Relaxed surfaces of TiNb2C3 (Immm)

Miller indices refer to the conventional cell with roughly a = 3.1 Å, b = 9.4 Å, c = 4.4 Å. A slab's termination, or an adsorbate's site, needn't be the most stable one. Unless it was free, the lattice is the bulk crystal's, which may come from another functional.

A (130) slab (15 C, 10 Nb and 5 Ti atoms), relaxed in r2SCAN:
30
Lattice="4.431 0 0 -2.2155 6.6539 0 0 0 23.7026" pbc="T T F"
C 0 0.019 7.406
C 2.216 2.22 7.396
C 0 4.406 7.38
Nb 2.216 0.015 7.545
Ti 0 2.213 7.537
Nb 2.216 4.419 7.537
C 0 2.193 9.598
C 2.216 4.459 9.629
C 0 6.649 9.604
Ti 0 0.008 9.684
Nb 2.216 2.208 9.671
Nb 0 4.433 9.66
Nb 0 6.644 11.809
C 2.216 6.618 11.811
Nb 0 2.226 11.894
C 2.216 2.252 11.891
C 0 4.435 11.851
Ti 2.216 4.435 11.851
Nb 0 0.008 14.032
Ti 2.216 2.208 14.019
Nb 0 4.437 14.043
C 2.216 0.023 14.105
C 0 2.221 14.099
C 2.216 4.411 14.074
Ti 2.216 0.003 16.166
Nb 0 2.201 16.157
Nb 2.216 4.45 16.166
C 2.216 2.197 16.297
C 0 4.464 16.323
C 2.216 6.65 16.307

A (001) slab (15 C, 10 Nb and 5 Ti atoms), relaxed in r2SCAN:
30
Lattice="3.1374 0 0 0 9.4077 0 0 0 23.6421" pbc="T T F"
C 1.569 1.544 7.372
C 1.569 4.704 7.372
C 1.569 7.864 7.372
Ti 0 0 7.506
Nb 0 3.129 7.523
Nb 0 6.278 7.523
C 0 0 9.592
C 0 3.17 9.576
Ti 1.569 4.704 9.641
C 0 6.238 9.576
Nb 1.569 1.528 9.655
Nb 1.569 7.88 9.655
Ti 0 0 11.821
C 1.569 1.533 11.821
Nb 0 3.164 11.821
C 1.569 4.704 11.821
Nb 0 6.244 11.821
C 1.569 7.874 11.821
Nb 1.569 1.528 13.987
Ti 1.569 4.704 14.001
Nb 1.569 7.88 13.987
C 0 0 14.05
C 0 3.17 14.066
C 0 6.238 14.066
Ti 0 0 16.136
Nb 0 3.129 16.119
Nb 0 6.278 16.119
C 1.569 1.544 16.27
C 1.569 4.704 16.27
C 1.569 7.864 16.27
